Relaxed point defects in PbClF (P4/nmm)

Each is one defect in a periodic cell, named by the atoms that it adds and removes. Nearby atoms may have rearranged, and its site needn't be the most stable one. Unless it was free, the lattice is the bulk crystal's, which may come from another functional.

One F vacancy (Cl16F15Pb16, charge +1), relaxed in r2SCAN+rVV10:
47
Lattice="0 8.1736 -7.1888 8.1736 0 -7.1888 -8.1736 0 -7.1888" pbc="T T T"
Cl -1.013 7.183 -19.026
Cl 1.046 5.099 -16.913
Pb -5.109 7.008 -16.003
Pb 3.063 7.177 -15.871
Pb -1.002 3.056 -15.825
Pb -1.044 7.162 -15.825
F 1.026 3.058 -14.378
F -1.022 5.11 -14.379
F 3.067 5.133 -14.401
F -7.146 7.159 -14.379
F -3.073 7.156 -14.38
F 1.032 7.164 -14.379
F 5.097 7.162 -14.379
Pb -3.078 5.131 -12.934
Pb 1.032 5.088 -12.934
Pb 5.096 5.088 -12.938
Pb 0.877 1.024 -12.753
Cl 3.065 3.005 -11.921
Cl -5.111 7.213 -11.922
Cl -1.014 3.039 -11.846
Cl -5.114 3.079 -11.836
Cl 3.068 7.141 -11.837
Cl -1.033 7.179 -11.846
Cl 1.008 1.025 -9.733
Cl 5.121 1.018 -9.733
Cl -3.096 5.098 -9.732
Cl 1.051 5.119 -9.732
Cl 5.084 5.118 -9.725
Cl -3.127 1.023 -9.647
Pb -5.109 3.211 -8.814
Pb 3.065 3.041 -8.682
Pb -1.043 3.054 -8.631
Pb -1.002 7.164 -8.632
F -0.999 1.025 -7.169
F 3.064 1.023 -7.19
F 7.129 1.02 -7.169
F -3.075 3.056 -7.191
F 1.031 3.054 -7.19
F 5.095 3.053 -7.19
F -1.022 5.11 -7.19
F 3.062 5.087 -7.212
Pb 1.046 1.022 -5.699
Pb 5.083 1.024 -5.699
Pb 1.033 5.131 -5.749
Pb -2.922 1.023 -5.564
Cl -1.034 3.035 -4.649
Cl 1.082 1.021 -2.46

One F vacancy (Cl16F15Pb16, charge -1), loosely relaxed in r2SCAN+rVV10:
47
Lattice="0 8.1736 -7.1888 8.1736 0 -7.1888 -8.1736 0 -7.1888" pbc="T T T"
Cl -1.032 7.148 -19.066
Cl 1.005 5.128 -16.913
Pb -1.047 3.086 -15.896
Pb -1.003 7.132 -15.899
Pb 3.059 7.105 -15.848
Pb -5.109 7.335 -15.695
F -3.048 3.083 -14.38
F 0.948 3.135 -14.376
F -1.024 5.111 -14.378
F -2.996 7.084 -14.378
F 1.002 7.136 -14.381
F 5.12 7.14 -14.382
F -5.1 5.123 -14.345
F 3.055 5.103 -14.344
Pb 1.201 1.024 -13.057
Pb -3.051 5.086 -12.866
Pb 1.008 5.135 -12.866
Pb 5.123 5.136 -12.865
Cl -5.111 3.051 -11.859
Cl 3.064 7.169 -11.859
Cl -1.043 3.077 -11.849
Cl 3.067 3.072 -11.83
Cl -5.115 7.145 -11.829
Cl -1.006 7.143 -11.848
Cl -3.057 1.026 -9.746
Cl 1.034 1.023 -9.71
Cl 5.094 1.021 -9.709
Cl -3.055 5.119 -9.695
Cl 1.009 5.101 -9.696
Cl 5.123 5.094 -9.724
Pb -1.001 3.088 -8.71
Pb 3.069 3.11 -8.657
Pb -1.048 7.133 -8.71
Pb -5.112 2.868 -8.504
F -1.041 1.014 -7.227
F 3.063 1.025 -7.194
F 7.165 1.034 -7.226
F -3.01 3.118 -7.188
F 1.007 3.078 -7.194
F -1.025 5.112 -7.191
F 0.965 7.1 -7.187
Pb -3.243 1.022 -5.864
Pb 0.984 1.022 -5.731
Pb 5.147 1.027 -5.731
Pb 1.002 5.081 -5.674
Cl -1.012 3.074 -4.685
Cl 1.018 1.019 -2.554

One F vacancy (Cl16F15Pb16, charge -3), loosely relaxed in r2SCAN+rVV10:
47
Lattice="0 8.1736 -7.1888 8.1736 0 -7.1888 -8.1736 0 -7.1888" pbc="T T T"
Cl -1.046 7.036 -19.138
Cl 1.042 5.143 -16.974
Pb -1.023 3.095 -15.894
Pb -0.956 7.119 -15.922
Pb -4.981 7.331 -15.862
Pb 3.096 7.058 -15.808
F -2.928 6.891 -14.478
F -0.993 1.054 -14.415
F -2.998 3.134 -14.38
F -1.004 5.135 -14.378
F 1.008 7.139 -14.379
F 5.111 7.105 -14.361
F -7.117 7.185 -14.381
F 0.75 3.212 -14.278
F -5.078 5.134 -14.344
F 3.041 5.185 -14.267
Pb 1.193 1.155 -12.902
Pb -3.039 5.108 -12.868
Pb 5.101 5.08 -12.854
Pb 0.99 5.176 -12.838
Cl -5.097 3.02 -11.951
Cl -5.146 7.128 -11.863
Cl 3.091 7.207 -11.889
Cl -1.073 3.17 -11.828
Cl -0.987 7.173 -11.783
Cl 2.969 3.309 -11.566
Cl -2.814 0.919 -10.01
Cl 1.074 1.051 -9.679
Cl 5.211 5.064 -9.741
Cl -3.053 5.176 -9.685
Cl 5.064 1.033 -9.618
Cl 0.903 5.076 -9.622
Pb -1.058 3.055 -8.713
Pb -0.994 7.141 -8.663
Pb 3.055 3.113 -8.618
Pb -5.187 2.549 -8.266
F -0.951 0.996 -7.3
F 3.036 0.993 -7.19
F -2.997 3.136 -7.183
F 0.97 3.065 -7.21
F -1.03 5.102 -7.19
Pb -3.576 0.941 -6.108
Pb 5.159 1.017 -5.767
Pb 0.926 1.053 -5.76
Pb 1.013 5.136 -5.72
Cl -0.956 3.079 -4.694
Cl 0.994 0.99 -2.517

One F vacancy (Cl16F15Pb16, charge -2, atomic moments summing to 0.5 μB), loosely relaxed in r2SCAN+rVV10:
47
Lattice="0 8.1736 -7.1888 8.1736 0 -7.1888 -8.1736 0 -7.1888" pbc="T T T"
Cl -1.062 7.11 -19.08
Cl 1.026 5.135 -16.94
Pb -1.06 3.1 -15.91
Pb -0.964 7.125 -15.918
Pb 3.08 7.079 -15.83
Pb -5.018 7.305 -15.711
F -0.998 1.049 -14.416
F -3.031 3.101 -14.379
F 0.812 3.247 -14.355
F -1.015 5.12 -14.379
F -2.888 6.947 -14.401
F 1 7.131 -14.379
F 5.122 7.123 -14.376
F -5.083 5.134 -14.343
F 3.048 5.12 -14.31
Pb 1.173 1.115 -13.048
Pb 5.122 5.107 -12.861
Pb -3.033 5.07 -12.848
Pb 0.994 5.169 -12.84
Cl -5.12 3.047 -11.906
Cl 3.078 7.18 -11.887
Cl -1.048 3.093 -11.838
Cl -5.113 7.153 -11.837
Cl -0.996 7.158 -11.82
Cl 3.044 3.13 -11.735
Cl -2.999 0.998 -9.838
Cl 1.048 1.036 -9.681
Cl 5.089 1.012 -9.663
Cl 0.978 5.067 -9.679
Cl 5.135 5.086 -9.732
Cl -3.046 5.152 -9.69
Pb -1.027 3.079 -8.709
Pb -1.022 7.14 -8.699
Pb 3.058 3.097 -8.645
Pb -5.195 2.768 -8.364
F -1.015 1.005 -7.258
F 3.052 1.011 -7.19
F -3.009 3.123 -7.187
F 0.992 3.079 -7.196
F -1.017 5.116 -7.19
F 1.012 7.142 -7.19
Pb -3.356 0.936 -6.012
Pb 0.949 1.039 -5.74
Pb 5.14 1.016 -5.737
Pb 1.009 5.11 -5.683
Cl -0.979 3.085 -4.69
Cl 1.022 1.019 -2.546

One F vacancy (Cl16F15Pb16, atomic moments summing to 0.4 μB), relaxed in r2SCAN+rVV10:
47
Lattice="0 8.1736 -7.1888 8.1736 0 -7.1888 -8.1736 0 -7.1888" pbc="T T T"
Cl -0.999 7.166 -19.055
Cl 1.033 5.09 -16.904
Pb -1.034 3.074 -15.864
Pb -1.012 7.144 -15.864
Pb 3.061 7.148 -15.864
Pb -5.113 7.179 -15.82
F -1.013 1.028 -14.386
F 0.978 3.107 -14.379
F -5.105 5.12 -14.372
F -1.022 5.109 -14.379
F 3.06 5.1 -14.373
F -3.024 7.109 -14.379
F 1.02 7.151 -14.379
F 5.107 7.153 -14.38
Pb 1.046 1.019 -12.936
Pb -3.058 5.098 -12.895
Pb 1.013 5.121 -12.896
Pb 5.117 5.125 -12.894
Cl -1.005 3.054 -11.853
Cl 3.064 3.065 -11.862
Cl -5.109 7.153 -11.862
Cl -1.041 7.164 -11.854
Cl -5.109 3.05 -11.838
Cl 3.064 7.168 -11.839
Cl -3.066 1.022 -9.707
Cl 1.037 1.022 -9.731
Cl 5.092 1.022 -9.73
Cl -3.078 5.085 -9.703
Cl 1.034 5.132 -9.703
Cl 5.096 5.127 -9.716
Pb -1.007 3.075 -8.676
Pb 3.067 3.071 -8.675
Pb -1.039 7.143 -8.676
Pb -5.106 3.04 -8.633
F -1.032 1.018 -7.197
F 3.064 1.023 -7.19
F -3.038 3.093 -7.19
F 1.021 3.064 -7.19
F 5.108 3.066 -7.19
F -1.023 5.109 -7.19
F 0.991 7.123 -7.19
Pb -3.09 1.026 -5.746
Pb 1.017 1.019 -5.706
Pb 5.112 1.026 -5.707
Pb 1.011 5.093 -5.705
Cl -1.046 3.053 -4.677
Cl 1.022 1.022 -2.518
